Relaxed crystal structures

Li3PdH3 (P4/mmm), relaxed in r2SCAN:
{"group": "P4/mmm", "cell": {"a": 2.974, "c": 14.628}, "sites": [["H", "1a", 0, 0, 0], ["Li", "1c", 0.5, 0.5, 0], ["Pd", "2g", 0, 0, 0.1171], ["H", "2g", 0, 0, 0.2324], ["Li", "2g", 0, 0, 0.3664], ["H", "1b", 0, 0, 0.5], ["Li", "2h", 0.5, 0.5, 0.2254], ["H", "2h", 0.5, 0.5, 0.3641], ["Li", "1d", 0.5, 0.5, 0.5]]}

Na2Li2PdH4 (I4/mmm), relaxed in r2SCAN:
{"group": "I4/mmm", "cell": {"a": 3.212, "c": 20.147}, "sites": [["Pd", "2a", 0, 0, 0], ["H", "4e", 0, 0, 0.0821], ["Na", "4e", 0, 0, 0.1901], ["H", "4e", 0, 0, 0.3132], ["Li", "4e", 0, 0, 0.426]]}

Li4PdH4 (R-3m), relaxed in r2SCAN:
{"group": "R-3m", "cell": {"a": 3.362, "c": 28.005}, "sites": [["Pd", "3a", 0, 0, 0], ["H", "6c", 0, 0, 0.0605], ["Li", "6c", 0, 0, 0.1316], ["H", "6c", 0, 0, 0.2027], ["Li", "6c", 0, 0, 0.2745]]}

NaLi3PdH4 (I4mm), relaxed in r2SCAN:
{"group": "I4mm", "cell": {"a": 3.117, "c": 19.311}, "sites": [["Pd", "2a", 0, 0, 0], ["H", "2a", 0, 0, 0.0862], ["Na", "2a", 0, 0, 0.2005], ["H", "2a", 0, 0, 0.3185], ["Li", "2a", 0, 0, 0.4198], ["Li", "2a", 0, 0, 0.576], ["H", "2a", 0, 0, 0.7037], ["Li", "2a", 0, 0, 0.8137], ["H", "2a", 0, 0, 0.9138]]}

Li4PdH4 (Cmcm), relaxed in r2SCAN:
{"group": "Cmcm", "cell": {"a": 7.712, "b": 7.497, "c": 5.746}, "sites": [["Pd", "4c", 0, 0.2877, 0.25], ["Li", "8e", 0.162, 0, 0], ["Li", "8g", 0.3424, 0.198, 0.25], ["H", "8f", 0, 0.198, -0.0245], ["H", "8g", 0.3058, 0.9342, 0.25]]}
